Relaxed structures: LaSF

In LaSF, every S atom was replaced by Se or Te. Each began in the structure of LaSF, and the atoms and the lattice relaxed within its symmetry.

LaSeF (R-3m), relaxed in PBEsol (VASP):
{"group": "R-3m", "cell": {"a": 4.272, "c": 27.768}, "sites": [["F", "6c", 0, 0, 0.3237], ["La", "3a", 0, 0, 0], ["La", "3b", 0, 0, 0.5], ["Se", "6c", 0, 0, 0.108]]}

LaTeF (R-3m), relaxed in r2SCAN (VASP):
{"group": "R-3m", "cell": {"a": 4.392, "c": 30.951}, "sites": [["F", "6c", 0, 0, 0.3298], ["La", "3a", 0, 0, 0], ["La", "3b", 0, 0, 0.5], ["Te", "6c", 0, 0, 0.1047]]}

LaTeF (R-3m), relaxed in PBEsol (VASP):
{"group": "R-3m", "cell": {"a": 4.325, "c": 30.716}, "sites": [["F", "6c", 0, 0, 0.3264], ["La", "3a", 0, 0, 0], ["La", "3b", 0, 0, 0.5], ["Te", "6c", 0, 0, 0.1044]]}

LaSeF (R-3m), held on the lattice of LaSF, relaxed in r2SCAN (VASP):
{"group": "R-3m", "cell": {"a": 4.279, "c": 26.41}, "sites": [["F", "6c", 0, 0, 0.3233], ["La", "3a", 0, 0, 0], ["La", "3b", 0, 0, 0.5], ["Se", "6c", 0, 0, 0.1089]]}

LaSeF (R-3m), held on the lattice of LaSF, relaxed in PBEsol (VASP):
{"group": "R-3m", "cell": {"a": 4.234, "c": 26.124}, "sites": [["F", "6c", 0, 0, 0.3214], ["La", "3a", 0, 0, 0], ["La", "3b", 0, 0, 0.5], ["Se", "6c", 0, 0, 0.1091]]}
